Relaxed structures: GaAs0.3125Sb0.6875/Al0.875Ga0.125As0.75Sb0.25 on InP(001)

Each layer is strained to the substrate's lattice, and an alloy is one quasirandom cell.

A superlattice of the two layers (Al21As26Ga27Sb22), relaxed in r2SCAN:
96
Lattice="8.3226 0 0 0 8.3226 0 0 0 35.1922" pbc="T T T"
Ga 0.038 4.197 0.68
Ga 4.133 4.258 0.802
Ga 0.104 8.282 0.806
Ga 4.045 8.24 0.921
Sb 2.044 4.192 2.33
Sb 6.286 4.203 2.278
Sb 6.273 8.286 2.341
As 2.036 8.273 2.352
Ga 1.992 1.987 3.747
Ga 6.353 2.107 3.83
Ga 6.268 6.22 3.947
Ga 2.051 6.314 3.868
Sb 4.144 2.083 5.248
As 0.039 2.085 5.259
As 0.027 6.241 5.308
As 4.134 6.232 5.265
Ga 0.007 0.008 6.631
Ga 0.093 4.16 6.697
Ga 4.162 8.227 6.689
Ga 4.062 4.247 6.754
As 2.067 4.179 8.206
Sb 6.25 4.175 8.233
Sb 2.072 8.317 8.223
Sb 6.257 8.312 8.218
Ga 2.083 2.189 9.682
Ga 2.068 6.144 9.696
Ga 6.238 2.066 9.79
Ga 6.256 6.259 9.808
Sb 0.032 2.082 11.323
Sb 4.128 2.082 11.323
Sb 0.036 6.244 11.321
Sb 4.129 6.24 11.325
Ga 4.047 0.003 12.935
Ga 4.177 4.156 12.891
Ga 8.309 4.177 12.869
Ga 0.112 8.308 12.922
Sb 2.069 4.168 14.408
As 2.069 8.303 14.416
Sb 6.251 8.312 14.414
Sb 6.257 4.175 14.473
Ga 1.996 1.985 15.847
Ga 2.092 6.321 15.915
Ga 6.355 2.063 15.998
Ga 6.231 6.264 16.059
As 0.057 6.269 17.339
As 0.072 2.05 17.393
Sb 4.118 2.052 17.387
As 4.104 6.267 17.399
Al 0.116 4.193 18.698
Ga 4.045 4.245 18.833
Al 0.109 8.286 18.765
Al 4.041 8.217 18.901
Sb 6.278 4.203 20.24
As 2.027 4.2 20.251
As 2.028 8.279 20.32
Sb 6.28 8.277 20.294
Al 1.985 2.106 21.606
Al 2.042 6.208 21.728
Al 6.368 2.089 21.795
Al 6.26 6.228 21.921
As 0.071 2.106 23.188
Sb 4.121 2.101 23.156
As 0.048 6.215 23.221
As 4.099 6.206 23.172
Al 0.114 -0.001 24.535
Al 0.025 4.163 24.626
Al 4.031 8.217 24.59
Al 4.14 4.25 24.685
As 2.068 4.173 26.03
As 6.254 4.176 26.028
As 2.061 8.309 26.043
Sb 6.244 8.319 26.022
Al 2.08 2.096 27.387
Al 2.066 6.227 27.403
Al 6.237 2.188 27.508
Ga 6.255 6.161 27.509
As 0.047 2.106 28.817
As 4.11 2.11 28.815
As 0.05 6.218 28.819
As 4.113 6.218 28.821
Al 0.098 8.308 30.149
Al 4.054 0.007 30.166
Al 0.111 4.176 30.203
Ga 4.051 4.161 30.237
As 2.065 8.308 31.634
Sb 6.247 8.305 31.632
As 2.059 4.179 31.699
Sb 6.249 4.179 31.702
Al 1.99 2.066 33.01
Al 2.085 6.26 33.086
Al 6.366 2.047 33.221
Al 6.223 6.277 33.29
As 0.052 6.274 34.517
As 0.079 2.049 34.582
Sb 4.116 2.051 34.58
As 4.098 6.281 34.584
